Relaxed structures: Fd-3m MgAl2O4(100) on I-4 Cu2ZnSnSe4(100)

2 cells of MgAl2O4(100) on 1 of Cu2ZnSnSe4(100), with [011] along [010]; the film is strained by −0.4% and −0.6% in the plane and +0.6% along its normal. The learned potential PET-MAD placed the film on the substrate, for up to three pairs of terminations. DFT then relaxed up to 6 Å on each side of the interface, with the rest of the substrate held and the rest of the film rigid, and the same atoms of each slab alone.

The interface (36 Al, 16 Cu, 18 Mg, 72 O, 32 Se, 8 Sn and 8 Zn atoms), relaxed in r2SCAN+rVV10:
190
Lattice="5.6784 0 0 0 11.3305 0 0 0 56" pbc="T T F"
Se 0.955 10.595 6.969
Se 4.841 0.908 7.097
Sn 0.591 3.031 8.18
Zn 2.81 0.097 8.481
Cu 0.47 9.152 8.7
Cu 2.75 5.533 9.342
Se 1.232 7.155 9.765
Se 4.369 4.069 9.875
Se 4.255 9.961 9.852
Se 1.506 1.418 10.049
Cu 2.875 2.86 11.341
Zn 5.605 5.606 11.294
Cu 5.67 11.322 11.264
Sn 2.828 8.493 11.352
Se 4.205 1.359 12.644
Se 1.518 4.307 12.688
Se 4.312 7.024 12.84
Se 1.321 9.972 12.795
Zn 2.839 0 14.161
Sn 0 2.833 14.161
Cu 2.839 5.665 14.161
Cu 0 8.498 14.161
Se 1.366 7.024 15.483
Se 4.357 9.972 15.528
Se 4.161 4.307 15.634
Se 1.473 1.359 15.679
Cu 0 0 17.001
Cu 2.839 2.833 17.001
Zn 0 5.665 17.001
Sn 2.839 8.498 17.001
Se 4.205 1.359 18.322
Se 1.518 4.307 18.367
Se 4.312 7.024 18.518
Se 1.321 9.972 18.474
Zn 2.839 0 19.84
Sn 0 2.833 19.84
Cu 2.839 5.665 19.84
Cu 0 8.498 19.84
Se 1.366 7.024 21.161
Se 4.357 9.972 21.206
Se 4.161 4.307 21.313
Se 1.473 1.359 21.357
Cu 0 0 22.679
Cu 2.839 2.833 22.679
Zn 0 5.665 22.679
Sn 2.839 8.498 22.679
Se 4.205 1.359 24.001
Se 1.518 4.307 24.045
Se 4.334 7.081 24.214
Se 1.317 9.98 24.175
Sn 0.088 2.729 25.478
Cu 2.731 5.809 25.471
Zn 2.862 11.308 25.538
Cu 5.626 8.581 25.618
Se 4.105 4.231 26.703
Se 1.414 7.201 26.902
Se 1.636 1.439 27.036
Se 4.328 10.04 27.092
Zn 0.072 5.499 27.91
Cu 5.66 0.199 28.162
Cu 3.384 3.486 28.734
Sn 2.775 8.651 28.824
Se 1.239 4.083 29.476
Se 4.065 6.443 29.493
O 0.274 0.765 29.986
O 1.191 9.065 30.101
Al 5.406 8.175 30.43
Al 5.543 2.349 30.484
O 4.097 3.294 30.495
O 4.08 9.325 30.535
Mg 0.95 10.778 31.196
Mg 1.026 5.467 31.55
O 5.594 7.37 32.032
O 5.248 2.042 32.3
Al 3.834 3.519 32.283
Al 3.723 9.371 32.323
O 2.72 2.091 32.435
O 2.913 7.77 32.422
O 2.651 5.021 32.529
Al 4.005 6.357 32.537
O 2.54 10.731 32.498
Al 3.905 0.787 32.624
O 5.17 4.875 32.557
O 5.141 10.632 32.554
Mg 1.25 7.782 33.428
Mg 1.123 2.108 33.451
O 3.881 9.369 34.313
O 3.911 0.533 34.432
O 3.906 3.683 34.356
O 3.981 6.208 34.391
Al 2.516 4.926 34.474
Al 5.341 4.891 34.473
Al 2.464 10.623 34.489
Al 5.326 10.588 34.469
O 1.059 0.541 34.603
O 1.084 3.662 34.595
O 1.102 6.205 34.57
O 1.064 9.327 34.57
Mg 3.912 2.143 35.498
Mg 3.92 7.801 35.473
O 2.347 4.932 36.39
O 5.482 4.932 36.39
O 2.347 10.597 36.39
O 5.482 10.597 36.39
Al 1.075 0.683 36.504
Al 1.075 3.516 36.505
Al 1.075 6.348 36.504
Al 1.075 9.181 36.505
O 2.347 2.099 36.619
O 5.482 2.099 36.619
O 2.347 7.764 36.619
O 5.482 7.764 36.619
Mg 3.914 4.932 37.517
Mg 3.914 10.597 37.517
O 1.075 0.833 38.417
O 1.075 3.366 38.417
O 1.075 6.498 38.417
O 1.075 9.031 38.417
Al 2.495 2.099 38.531
Al 5.334 2.099 38.531
Al 2.495 7.764 38.531
Al 5.334 7.764 38.531
O 3.914 0.832 38.646
O 3.915 3.367 38.646
O 3.914 6.497 38.646
O 3.915 9.032 38.646
Mg 1.075 4.932 39.546
Mg 1.075 10.597 39.546
O 2.643 2.099 40.444
O 5.186 2.099 40.444
O 2.643 7.765 40.444
O 5.186 7.764 40.444
Al 3.914 0.683 40.559
Al 3.914 3.515 40.558
Al 3.914 6.348 40.559
Al 3.914 9.181 40.558
O 2.643 4.932 40.673
O 5.186 4.932 40.673
O 2.643 10.597 40.673
O 5.186 10.597 40.673
Mg 1.075 2.099 41.571
Mg 1.075 7.764 41.571
O 3.915 0.533 42.471
O 3.914 3.665 42.472
O 3.915 6.199 42.471
O 3.914 9.33 42.472
Al 2.495 4.932 42.586
Al 5.334 4.932 42.586
Al 2.495 10.597 42.586
Al 5.334 10.597 42.586
O 1.075 0.534 42.7
O 1.075 3.664 42.701
O 1.075 6.199 42.7
O 1.075 9.33 42.701
Mg 3.853 2.102 43.591
Mg 3.853 7.767 43.591
O 2.349 4.931 44.511
O 5.477 4.937 44.49
O 2.349 10.596 44.511
O 5.477 10.603 44.49
Al 1.095 0.661 44.617
Al 1.06 3.509 44.6
Al 1.095 6.326 44.617
Al 1.06 9.174 44.6
O 5.464 2.023 44.651
O 5.464 7.688 44.651
O 2.31 2.087 44.767
O 2.31 7.752 44.767
Mg 3.922 5.078 45.645
Mg 3.922 10.743 45.645
O 0.943 3.362 46.44
O 0.943 9.028 46.44
Al 5.256 2.046 46.458
Al 5.256 7.711 46.458
O 1.012 0.832 46.715
O 4.009 3.422 46.699
O 1.012 6.497 46.715
O 4.009 9.087 46.699
O 3.827 0.974 46.827
Al 2.404 2.189 46.788
O 3.827 6.639 46.827
Al 2.404 7.854 46.788
Mg 0.975 4.697 47.897
Mg 0.975 10.363 47.897
Al 3.872 3.861 48.438
Al 3.872 9.526 48.438
O 2.304 3.222 48.522
O 2.304 8.887 48.522
O 5.195 4.597 49.078
O 5.195 10.262 49.078

The strained slab of Fd-3m MgAl2O4(100) alone (36 Al, 18 Mg and 72 O atoms), relaxed in r2SCAN+rVV10:
126
Lattice="5.6784 0 0 0 11.3305 0 0 0 33.6" pbc="T T F"
O 0.775 1.231 7.16
O 0.615 4.307 7.556
O 3.894 9.185 7.684
Al 0.4 2.689 7.821
O 1.065 9.342 7.952
Mg 1.103 11.246 8.377
Al 2.57 9.065 8.693
Al 5.228 9.1 8.685
Mg 1 5.547 8.877
O 5.2 2.261 9.453
O 2.743 2.108 9.648
O 2.49 7.505 9.567
O 5.274 7.529 9.569
O 2.56 10.685 9.721
O 5.262 10.731 9.712
Al 3.897 0.679 9.809
Al 3.87 3.523 9.918
O 2.63 4.933 9.909
O 5.105 4.969 9.985
Al 3.884 6.42 9.986
Mg 1.105 2.107 10.74
Mg 1.045 7.733 10.864
O 3.934 0.558 11.631
O 3.885 3.653 11.766
O 3.862 6.218 11.803
O 3.906 9.397 11.761
Al 2.503 10.56 11.752
Al 5.31 10.564 11.754
O 1.07 0.533 11.899
O 1.047 3.644 11.935
Al 2.455 4.918 11.853
Al 5.304 4.92 11.862
O 1.063 9.328 11.891
O 1.044 6.176 11.951
Mg 3.894 2.051 12.855
Mg 3.892 7.852 12.851
O 2.327 4.926 13.736
O 5.462 4.927 13.736
O 2.327 10.592 13.736
O 5.462 10.592 13.736
Al 1.055 0.677 13.85
Al 1.055 6.343 13.85
Al 1.055 3.51 13.851
Al 1.055 9.176 13.851
O 2.327 2.094 13.965
O 5.462 2.094 13.965
O 2.327 7.759 13.965
O 5.462 7.759 13.965
Mg 3.894 4.926 14.863
Mg 3.894 10.592 14.863
O 1.055 0.827 15.763
O 1.056 3.361 15.763
O 1.055 6.492 15.763
O 1.056 9.026 15.763
Al 2.475 2.094 15.877
Al 5.314 2.094 15.877
Al 2.475 7.759 15.877
Al 5.314 7.759 15.877
O 3.894 0.826 15.992
O 3.895 3.361 15.992
O 3.894 6.492 15.992
O 3.895 9.027 15.992
Mg 1.055 4.926 16.892
Mg 1.055 10.592 16.892
O 2.623 2.094 17.79
O 5.166 2.094 17.79
O 2.623 7.759 17.79
O 5.166 7.759 17.79
Al 3.895 0.678 17.905
Al 3.894 3.51 17.904
Al 3.895 6.343 17.905
Al 3.894 9.175 17.904
O 2.623 4.926 18.019
O 5.166 4.926 18.019
O 2.623 10.592 18.019
O 5.166 10.592 18.019
Mg 1.055 2.094 18.917
Mg 1.055 7.759 18.917
O 3.895 0.528 19.817
O 3.894 3.66 19.818
O 3.895 6.193 19.817
O 3.894 9.325 19.818
Al 2.475 4.926 19.932
Al 5.314 4.926 19.932
Al 2.475 10.591 19.932
Al 5.314 10.591 19.932
O 1.056 0.529 20.047
O 1.055 3.659 20.047
O 1.056 6.194 20.047
O 1.055 9.324 20.047
Mg 3.834 2.096 20.938
Mg 3.834 7.761 20.938
O 5.457 4.932 21.836
O 5.457 10.597 21.836
Al 1.04 3.504 21.946
O 2.33 4.926 21.857
Al 1.04 9.169 21.946
O 2.33 10.591 21.857
Al 1.076 0.655 21.963
O 5.444 2.017 21.997
Al 1.076 6.321 21.963
O 5.444 7.683 21.997
O 2.29 2.081 22.113
O 2.29 7.746 22.113
Mg 3.902 5.072 22.991
Mg 3.902 10.738 22.991
Al 5.237 2.041 23.804
O 0.923 3.357 23.786
Al 5.237 7.706 23.804
O 0.923 9.022 23.786
O 3.989 3.416 24.045
O 3.989 9.081 24.045
O 0.992 0.826 24.061
Al 2.384 2.183 24.134
O 0.992 6.492 24.061
Al 2.384 7.848 24.134
O 3.807 0.969 24.173
O 3.807 6.634 24.173
Mg 0.956 4.692 25.244
Mg 0.956 10.357 25.244
Al 3.852 3.856 25.784
Al 3.852 9.521 25.784
O 2.284 3.217 25.868
O 2.284 8.882 25.868
O 5.175 4.591 26.424
O 5.175 10.257 26.424

The interface (36 Al, 16 Cu, 18 Mg, 72 O, 32 Se, 8 Sn and 8 Zn atoms), relaxed in r2SCAN+rVV10:
190
Lattice="5.6784 0 0 0 11.3305 0 0 0 56" pbc="T T F"
Se 1.311 4.441 6.828
Se 4.395 1.289 6.906
Sn 0.035 2.936 8.291
Cu 2.566 5.009 8.618
Zn 3.072 0.709 8.677
Cu 0.001 8.505 9.528
Se 1.52 6.89 9.824
Se 4.139 10.083 9.869
Se 4.228 4.235 10.028
Se 1.338 1.431 10.06
Cu 2.819 2.809 11.361
Zn 5.675 5.664 11.369
Sn 2.82 8.485 11.404
Cu 5.63 11.252 11.363
Se 4.205 1.359 12.71
Se 1.518 4.307 12.755
Se 4.312 7.024 12.906
Se 1.321 9.972 12.862
Zn 2.839 0 14.228
Sn 0 2.833 14.228
Cu 2.839 5.665 14.228
Cu 0 8.498 14.228
Se 1.366 7.024 15.55
Se 4.357 9.972 15.594
Se 1.473 1.359 15.746
Se 4.161 4.307 15.701
Cu 0 0 17.067
Cu 2.839 2.833 17.067
Zn 0 5.665 17.067
Sn 2.839 8.498 17.067
Se 4.205 1.359 18.389
Se 1.518 4.307 18.433
Se 1.321 9.972 18.54
Se 4.312 7.024 18.585
Zn 2.839 0 19.906
Sn 0 2.833 19.906
Cu 2.839 5.665 19.906
Cu 0 8.498 19.906
Se 1.366 7.024 21.228
Se 4.357 9.972 21.273
Se 1.473 1.359 21.424
Se 4.161 4.307 21.379
Cu 0 0 22.746
Cu 2.839 2.833 22.746
Zn 0 5.665 22.746
Sn 2.839 8.498 22.746
Se 4.205 1.359 24.067
Se 1.518 4.307 24.112
Se 1.284 9.957 24.21
Se 4.359 7.027 24.265
Sn 0.069 2.756 25.523
Cu 2.929 5.599 25.563
Zn 2.851 11.266 25.587
Cu 0.031 8.481 25.691
Se 1.635 7.138 26.893
Se 4.127 4.067 27.039
Se 4.127 9.77 26.963
Se 1.557 1.422 27.106
Zn 5.589 5.807 27.659
Cu 0.003 11.192 27.826
Cu 3.365 2.297 28.446
Sn 2.665 8.567 29.036
Se 4.708 6.747 29.635
Se 1.05 10.448 29.802
O 3.855 1.494 30.099
O 3.893 9.738 30.291
O 1.93 7.303 30.631
Al 3.196 11.305 30.551
O 2.381 4.147 30.726
Al 2.841 5.797 30.689
Mg 4.084 2.935 31.367
Mg 4.41 8.506 31.62
O 2.762 0.105 32.338
Al 1.58 4.276 32.496
O 0.459 5.726 32.477
O 2.959 5.86 32.504
O 0.312 0.086 32.614
O 0.223 2.89 32.556
Al 1.578 7.19 32.571
O 0.285 8.589 32.728
Al 1.481 10.029 32.711
Al 1.44 1.468 32.772
O 2.787 2.78 32.805
O 2.822 8.673 32.765
Mg 4.349 0.098 33.593
Mg 4.553 5.75 33.587
O 1.52 4.159 34.488
O 1.553 7.336 34.532
O 1.484 1.652 34.594
Al 0.085 2.941 34.645
O 1.547 9.864 34.57
Al 2.943 2.92 34.662
O 4.371 4.193 34.747
Al 0.128 8.577 34.669
Al 2.971 8.583 34.652
O 4.359 1.647 34.769
O 4.399 7.314 34.757
O 4.382 9.867 34.764
Mg 1.546 5.741 35.626
Mg 1.524 0.081 35.702
O 3.103 2.925 36.566
O 5.646 2.925 36.566
O 3.103 8.59 36.566
O 5.646 8.59 36.566
Al 4.374 1.509 36.681
Al 4.374 4.341 36.68
Al 4.374 7.174 36.681
Al 4.374 10.006 36.68
O 3.103 0.092 36.795
O 5.646 0.092 36.795
O 3.103 5.757 36.795
O 5.646 5.757 36.795
Mg 1.535 2.925 37.693
Mg 1.535 8.59 37.693
O 4.375 1.359 38.593
O 4.374 4.491 38.593
O 4.375 7.024 38.593
O 4.374 10.156 38.593
Al 0.116 0.092 38.707
Al 2.955 0.092 38.707
Al 0.116 5.757 38.707
Al 2.955 5.757 38.707
O 1.536 1.359 38.822
O 1.535 4.49 38.822
O 1.536 7.025 38.822
O 1.535 10.155 38.822
Mg 4.374 2.925 39.722
Mg 4.374 8.59 39.722
O 0.264 0.092 40.62
O 2.807 0.092 40.62
O 0.264 5.758 40.62
O 2.807 5.757 40.62
Al 1.535 1.508 40.734
Al 1.535 4.341 40.735
Al 1.535 7.174 40.734
Al 1.535 10.007 40.735
O 0.264 2.925 40.849
O 2.807 2.925 40.849
O 0.264 8.59 40.849
O 2.807 8.59 40.849
Mg 4.374 0.092 41.747
Mg 4.374 5.757 41.747
O 1.535 1.658 42.648
O 1.536 4.192 42.647
O 1.535 7.323 42.648
O 1.536 9.857 42.647
Al 0.115 2.925 42.762
Al 2.955 2.924 42.762
Al 0.115 8.59 42.762
Al 2.955 8.59 42.762
O 4.374 1.657 42.877
O 4.375 4.192 42.877
O 4.374 7.322 42.877
O 4.375 9.857 42.877
Mg 1.474 0.094 43.767
Mg 1.474 5.76 43.767
O 3.098 2.93 44.666
O 5.649 2.924 44.687
O 3.098 8.595 44.666
O 5.649 8.589 44.687
O 3.085 0.016 44.827
Al 4.36 1.502 44.776
Al 4.395 4.319 44.793
O 3.085 5.681 44.827
Al 4.36 7.167 44.776
Al 4.395 9.984 44.793
O 5.609 0.08 44.943
O 5.609 5.745 44.943
Mg 1.543 3.071 45.821
Mg 1.543 8.736 45.821
Al 2.877 0.039 46.634
O 4.243 1.355 46.616
Al 2.877 5.704 46.634
O 4.243 7.021 46.616
O 1.63 1.414 46.875
O 4.311 4.49 46.891
O 1.63 7.08 46.875
O 4.311 10.155 46.891
Al 0.025 0.181 46.964
O 1.448 4.632 47.003
Al 0.025 5.847 46.964
O 1.448 10.298 47.003
Mg 4.275 2.69 48.073
Mg 4.275 8.356 48.073
Al 1.493 1.854 48.614
Al 1.493 7.519 48.614
O 5.603 1.215 48.698
O 5.603 6.88 48.698
O 2.816 2.59 49.253
O 2.816 8.255 49.253
